Relaxed surfaces of ZnHf6N3 (P21/m)

Miller indices refer to the conventional cell with roughly a = 10.0 Å, b = 3.2 Å, c = 10.2 Å, beta = 108.2°. A slab's termination, or an adsorbate's site, needn't be the most stable one. Unless it was free, the lattice is the bulk crystal's, which may come from another functional.

A (20-1) slab (36 Hf, 18 N and 6 Zn atoms), relaxed in r2SCAN:
60
Lattice="3.1904 0 0 0 19.5132 0 0 0 28.3043" pbc="T T F"
Zn 2.393 3.578 7.474
Hf 0.798 12.017 7.687
Hf 2.393 14.794 7.999
Hf 0.798 1.101 8.1
N 2.393 19.148 8.06
Hf 0.798 8.876 8.345
Hf 0.798 5.849 8.438
N 2.393 7.332 8.353
Hf 0.798 17.578 8.411
N 2.393 12.751 8.948
N 0.798 15.493 9.335
Hf 2.393 3.011 10.104
Hf 2.393 10.772 10.07
N 0.798 1.477 10.203
Hf 0.798 13.476 10.316
N 0.798 9.258 10.549
Hf 2.393 19.295 10.45
Hf 2.393 7.711 10.814
Hf 2.393 16.14 10.826
Zn 0.798 5.38 11.053
Hf 0.798 1.556 12.442
Zn 2.393 12.289 12.394
Hf 0.798 9.857 12.805
Hf 0.798 17.816 12.883
Hf 2.393 4.183 13.03
N 2.393 8.36 13.091
Hf 0.798 14.734 13.248
N 2.393 16.184 13.189
Hf 0.798 6.851 13.501
N 2.393 2.155 13.91
N 0.798 4.829 14.395
Hf 2.393 0.133 14.803
N 0.798 10.313 15.115
Hf 2.393 11.763 15.056
N 0.798 18.137 15.213
Hf 0.798 2.801 15.274
Hf 2.393 8.681 15.421
Hf 2.393 16.641 15.499
Hf 2.393 5.428 15.862
Zn 0.798 14.209 15.91
Zn 2.393 1.604 17.252
Hf 0.798 10.357 17.479
Hf 0.798 18.787 17.49
N 2.393 17.239 17.755
Hf 0.798 7.203 17.854
Hf 2.393 13.021 17.988
N 2.393 5.508 18.101
Hf 0.798 3.973 18.201
Hf 0.798 15.726 18.234
N 2.393 11.005 18.969
N 0.798 13.746 19.356
Hf 2.393 1.135 19.867
Hf 2.393 8.919 19.894
Hf 2.393 17.622 19.959
N 0.798 19.166 19.952
Hf 2.393 5.884 20.204
N 0.798 7.349 20.245
Hf 0.798 11.704 20.305
Hf 2.393 14.48 20.618
Zn 0.798 3.407 20.83

A (20-1) slab with Hf2Zn2 beyond the crystal's formula (50 Hf, 24 N and 10 Zn atoms), relaxed in r2SCAN:
84
Lattice="3.1904 0 0 0 39.0265 0 0 0 26.8882" pbc="T T F"
Zn 0.798 5.819 7.75
Hf 2.393 8.091 8.037
Hf 0.798 1.297 9.171
Zn 2.393 12.397 9.313
Zn 2.393 31.852 9.264
Hf 0.798 20.838 9.379
Hf 2.393 4.186 9.564
Hf 2.393 23.628 9.706
N 2.393 27.987 9.87
Hf 0.798 29.456 9.922
Hf 0.798 37.124 9.898
Hf 0.798 9.983 9.957
N 2.393 35.578 9.992
Hf 0.798 17.656 10.103
N 2.393 8.484 10.181
N 2.393 16.109 10.193
Hf 0.798 26.422 10.186
Hf 0.798 34.101 10.164
Hf 0.798 14.639 10.337
N 2.393 2.034 10.384
Hf 0.798 6.888 10.455
N 2.393 21.577 10.638
N 0.798 4.754 10.995
N 0.798 24.332 11.044
Hf 2.393 0.052 11.541
Hf 0.798 2.708 11.797
Hf 2.393 19.605 11.766
Hf 2.393 31.341 11.95
Hf 2.393 11.954 11.985
Hf 0.798 22.311 12
N 0.798 29.827 12.048
N 0.798 10.423 12.116
N 0.798 37.577 12.065
N 0.798 18.093 12.273
Hf 2.393 28.153 12.256
Hf 2.393 8.785 12.383
Hf 2.393 36.046 12.417
Hf 2.393 5.241 12.534
Hf 2.393 16.56 12.631
Hf 2.393 24.952 12.568
Zn 0.798 33.692 12.817
Zn 0.798 14.194 13.011
Zn 2.393 1.622 13.877
Zn 2.393 21.151 14.072
Hf 0.798 29.892 14.32
Hf 0.798 38.283 14.258
Hf 0.798 10.576 14.354
Hf 0.798 7.032 14.505
Hf 0.798 18.798 14.471
Hf 0.798 26.69 14.632
N 2.393 36.75 14.615
N 2.393 5.393 14.773
N 2.393 17.266 14.824
N 2.393 25.016 14.84
Hf 0.798 3.863 14.903
Hf 0.798 23.502 14.939
Hf 2.393 32.533 14.889
Hf 2.393 13.109 15.091
Hf 0.798 35.238 15.122
Hf 0.798 15.765 15.347
N 2.393 30.511 15.845
N 2.393 11.063 15.894
N 0.798 33.266 16.25
Hf 2.393 8.929 16.433
N 0.798 13.783 16.504
Hf 2.393 1.178 16.551
N 0.798 7.333 16.707
Hf 2.393 20.743 16.725
Hf 2.393 28.421 16.703
N 0.798 38.734 16.695
Hf 2.393 37.187 16.785
Hf 2.393 5.834 16.932
N 0.798 19.265 16.896
Hf 2.393 17.719 16.99
Hf 2.393 25.388 16.966
N 0.798 26.857 17.018
Hf 0.798 31.215 17.182
Hf 0.798 11.631 17.324
Hf 2.393 34.005 17.51
Zn 0.798 3.42 17.575
Zn 0.798 22.991 17.624
Hf 2.393 14.52 17.717
Hf 0.798 7.726 18.851
Zn 2.393 9.998 19.139

A (20-1) slab with Zn2 beyond the crystal's formula (24 Hf, 12 N and 6 Zn atoms), relaxed in r2SCAN:
42
Lattice="3.1904 0 0 0 19.5132 0 0 0 26.1788" pbc="T T F"
Zn 0.798 6.947 7.298
Hf 0.798 3.2 8.959
Zn 2.393 14.251 8.97
Hf 2.393 5.984 9.313
N 2.393 10.374 9.515
Hf 0.798 11.827 9.6
Hf 0.798 0.011 9.656
N 2.393 17.977 9.723
Hf 0.798 8.79 9.802
Hf 0.798 16.498 9.875
N 2.393 3.932 10.211
N 0.798 6.722 10.664
Hf 2.393 1.959 11.331
Hf 0.798 4.664 11.594
Hf 2.393 13.688 11.647
N 0.798 12.18 11.735
N 0.798 0.44 11.824
Hf 2.393 10.501 11.9
Hf 2.393 7.306 12.165
Hf 2.393 18.412 12.157
Zn 0.798 16.045 12.521
Zn 2.393 3.469 13.658
Hf 0.798 1.101 14.022
Hf 0.798 12.208 14.014
Hf 0.798 9.012 14.279
N 2.393 7.333 14.444
N 2.393 19.073 14.355
Hf 0.798 5.825 14.531
Hf 2.393 14.849 14.584
Hf 0.798 17.555 14.848
N 2.393 12.791 15.515
N 0.798 15.581 15.968
Hf 2.393 3.015 16.303
Hf 2.393 10.723 16.376
N 0.798 1.536 16.456
Hf 2.393 19.502 16.523
Hf 2.393 7.686 16.578
N 0.798 9.139 16.664
Hf 0.798 13.529 16.866
Zn 0.798 5.262 17.209
Hf 2.393 16.313 17.22
Zn 2.393 12.566 18.881

A (20-1) slab with Hf8N4 beyond the crystal's formula (68 Hf, 34 N and 10 Zn atoms), relaxed in r2SCAN:
112
Lattice="3.1904 0 0 0 39.0265 0 0 0 28.3043" pbc="T T F"
Zn 2.393 3.576 7.456
Hf 0.798 31.661 7.649
Hf 0.798 11.968 7.708
Hf 2.393 14.73 8.042
Hf 2.393 34.369 7.98
N 2.393 38.689 8.049
Hf 0.798 1.126 8.089
N 2.393 19.047 8.175
Hf 0.798 20.526 8.251
Hf 0.798 5.825 8.447
N 2.393 7.306 8.369
Hf 0.798 8.846 8.36
Hf 0.798 37.125 8.399
Hf 0.798 17.494 8.496
N 2.393 32.314 8.903
N 2.393 12.698 8.977
N 0.798 35.035 9.327
N 0.798 15.425 9.386
Hf 2.393 30.184 9.909
Hf 2.393 3.031 10.091
Hf 2.393 10.729 10.094
Hf 2.393 22.378 10.139
N 0.798 1.495 10.193
Hf 0.798 13.415 10.348
N 0.798 20.839 10.327
Hf 0.798 32.982 10.268
Hf 2.393 38.828 10.441
N 0.798 28.749 10.455
N 0.798 9.223 10.57
Hf 2.393 19.185 10.566
Hf 2.393 7.681 10.836
Zn 0.798 24.89 10.834
Hf 2.393 35.664 10.81
Hf 2.393 16.049 10.898
Hf 2.393 27.316 10.992
Zn 0.798 5.364 11.063
Zn 2.393 31.806 12.295
Hf 0.798 1.574 12.428
Zn 2.393 12.253 12.423
Hf 0.798 21.015 12.524
Hf 0.798 9.841 12.827
Hf 0.798 29.478 12.786
Hf 0.798 37.33 12.865
Hf 2.393 4.191 13.038
Hf 0.798 17.733 12.98
Hf 2.393 23.681 12.968
N 2.393 8.348 13.115
N 2.393 27.948 13.067
N 2.393 16.099 13.236
Hf 0.798 34.249 13.221
N 2.393 35.702 13.17
Hf 0.798 14.644 13.318
Hf 0.798 6.842 13.524
Hf 0.798 26.381 13.482
N 2.393 2.161 13.897
N 2.393 21.678 13.981
N 0.798 24.333 14.324
N 0.798 4.823 14.407
Hf 2.393 0.142 14.78
Hf 2.393 19.629 14.823
Hf 2.393 31.367 14.987
N 0.798 10.308 15.134
Hf 2.393 11.762 15.083
N 0.798 29.912 15.069
N 0.798 18.063 15.237
N 0.798 37.663 15.189
Hf 0.798 2.793 15.266
Hf 0.798 22.329 15.336
Hf 2.393 28.277 15.325
Hf 2.393 8.68 15.439
Hf 2.393 16.533 15.518
Hf 2.393 36.17 15.477
Hf 2.393 24.996 15.78
Hf 2.393 5.411 15.876
Zn 0.798 33.758 15.881
Zn 0.798 14.205 16.01
Zn 2.393 1.62 17.241
Hf 0.798 18.695 17.313
Hf 0.798 29.961 17.406
Hf 0.798 10.347 17.495
Zn 2.393 21.121 17.47
Hf 0.798 38.33 17.468
Hf 0.798 26.826 17.739
N 2.393 36.787 17.735
N 2.393 17.262 17.849
Hf 0.798 7.183 17.863
Hf 2.393 13.028 18.036
N 2.393 25.172 17.977
Hf 2.393 32.596 17.956
N 2.393 5.49 18.112
Hf 0.798 3.953 18.213
Hf 0.798 23.632 18.166
Hf 0.798 35.282 18.21
Hf 0.798 15.827 18.396
N 2.393 30.586 18.918
N 2.393 10.976 18.977
N 0.798 33.313 19.327
N 0.798 13.697 19.402
Hf 2.393 28.517 19.809
Hf 2.393 1.159 19.858
Hf 2.393 8.886 19.905
Hf 2.393 37.165 19.944
N 0.798 38.705 19.935
Hf 2.393 25.485 20.054
N 0.798 26.963 20.129
Hf 2.393 5.859 20.216
N 0.798 7.322 20.255
Hf 0.798 11.641 20.324
Hf 0.798 31.281 20.262
Hf 2.393 34.043 20.597
Hf 2.393 14.35 20.655
Zn 0.798 3.408 20.848

A (20-1) slab with Hf6NZn beyond the crystal's formula (36 Hf, 16 N and 6 Zn atoms), relaxed in r2SCAN:
58
Lattice="3.1904 0 0 0 19.5132 0 0 0 28.3043" pbc="T T F"
Zn 2.393 3.58 7.467
Hf 0.798 11.977 7.686
Hf 2.393 14.736 7.987
Hf 0.798 1.194 8.1
N 2.393 7.311 8.35
Hf 0.798 5.822 8.438
Hf 0.798 8.851 8.351
Hf 0.798 17.472 8.402
N 2.393 12.705 8.948
N 0.798 15.47 9.319
Hf 2.393 2.998 10.129
Hf 2.393 10.754 10.081
N 0.798 1.506 10.241
Hf 0.798 13.47 10.311
Hf 2.393 19.319 10.347
N 0.798 9.247 10.562
Hf 2.393 7.707 10.821
Hf 2.393 16.128 10.803
Zn 0.798 5.375 11.056
Hf 0.798 1.552 12.446
Zn 2.393 12.289 12.403
Hf 0.798 9.855 12.821
Hf 0.798 17.834 12.866
Hf 2.393 4.179 13.035
N 2.393 8.36 13.096
Hf 0.798 14.754 13.233
N 2.393 16.208 13.159
Hf 0.798 6.851 13.497
N 2.393 2.148 13.911
N 0.798 4.837 14.393
Hf 2.393 0.133 14.807
N 0.798 10.289 15.145
Hf 2.393 11.744 15.072
N 0.798 18.137 15.209
Hf 0.798 2.805 15.269
Hf 2.393 8.664 15.438
Hf 2.393 16.643 15.484
Hf 2.393 5.432 15.858
Zn 0.798 14.209 15.902
Zn 2.393 1.61 17.249
Hf 0.798 10.369 17.502
Hf 0.798 18.79 17.483
N 2.393 17.251 17.742
Hf 0.798 7.179 17.957
Hf 2.393 13.027 17.994
N 2.393 5.479 18.063
Hf 0.798 3.986 18.175
Hf 0.798 15.744 18.224
N 2.393 11.027 18.985
N 0.798 13.792 19.356
Hf 2.393 1.162 19.866
Hf 2.393 9.026 19.902
Hf 2.393 17.647 19.953
N 0.798 19.186 19.955
Hf 2.393 5.791 20.205
Hf 0.798 11.762 20.318
Hf 2.393 14.521 20.618
Zn 0.798 3.404 20.837

A (20-1) slab with Hf2Zn4 beyond the crystal's formula (50 Hf, 24 N and 12 Zn atoms), relaxed in r2SCAN:
86
Lattice="3.1904 0 0 0 39.0265 0 0 0 26.8882" pbc="T T F"
Zn 0.798 5.82 7.748
Zn 0.798 24.537 7.681
Hf 2.393 8.093 8.033
Hf 0.798 1.302 9.173
Zn 2.393 12.394 9.311
Zn 2.393 31.858 9.268
Hf 0.798 20.822 9.386
Hf 2.393 4.189 9.564
Hf 2.393 23.609 9.71
N 2.393 27.994 9.862
Hf 0.798 29.448 9.93
Hf 0.798 37.132 9.898
Hf 0.798 9.983 9.955
N 2.393 35.585 9.986
Hf 0.798 17.646 10.112
N 2.393 8.484 10.177
N 2.393 16.104 10.183
Hf 0.798 26.415 10.169
Hf 0.798 34.109 10.155
Hf 0.798 14.636 10.332
N 2.393 2.038 10.387
Hf 0.798 6.889 10.451
N 2.393 21.566 10.631
N 0.798 4.756 10.996
N 0.798 24.358 11.055
Hf 2.393 0.055 11.544
Hf 0.798 2.712 11.8
Hf 2.393 19.607 11.773
Hf 2.393 11.952 11.986
Hf 0.798 22.312 12.006
Hf 2.393 31.334 11.954
N 0.798 10.421 12.115
N 0.798 29.826 12.06
N 0.798 37.582 12.065
Hf 2.393 28.151 12.246
N 0.798 18.095 12.277
Hf 2.393 8.783 12.38
Hf 2.393 36.048 12.416
Hf 2.393 5.246 12.534
Hf 2.393 24.959 12.55
Hf 2.393 16.554 12.631
Zn 0.798 33.691 12.807
Zn 0.798 14.191 13.009
Zn 2.393 1.625 13.879
Zn 2.393 21.152 14.081
Hf 0.798 29.884 14.338
Hf 0.798 38.289 14.257
Hf 0.798 10.57 14.354
Hf 0.798 7.034 14.509
Hf 0.798 18.795 14.472
Hf 0.798 26.692 14.642
N 2.393 36.749 14.611
N 2.393 5.396 14.774
N 2.393 17.262 14.824
N 2.393 25.017 14.828
Hf 0.798 3.865 14.903
Hf 0.798 23.51 14.935
Hf 2.393 32.531 14.882
Hf 2.393 13.105 15.088
Hf 0.798 35.236 15.115
Hf 0.798 15.761 15.344
N 2.393 30.485 15.833
N 2.393 11.061 15.892
N 0.798 33.277 16.257
Hf 2.393 8.928 16.437
N 0.798 13.779 16.501
Hf 2.393 1.18 16.556
N 0.798 7.333 16.711
Hf 2.393 20.735 16.733
Hf 2.393 28.428 16.719
N 0.798 38.739 16.705
Hf 2.393 37.197 16.776
Hf 2.393 5.834 16.933
N 0.798 19.259 16.903
Hf 2.393 17.711 16.99
Hf 2.393 25.395 16.959
N 0.798 26.849 17.026
Hf 0.798 31.235 17.178
Hf 0.798 11.628 17.325
Hf 2.393 34.022 17.502
Zn 0.798 3.423 17.577
Zn 0.798 22.986 17.62
Hf 2.393 14.515 17.715
Hf 0.798 7.724 18.855
Zn 2.393 9.996 19.14
Zn 2.393 30.306 19.208
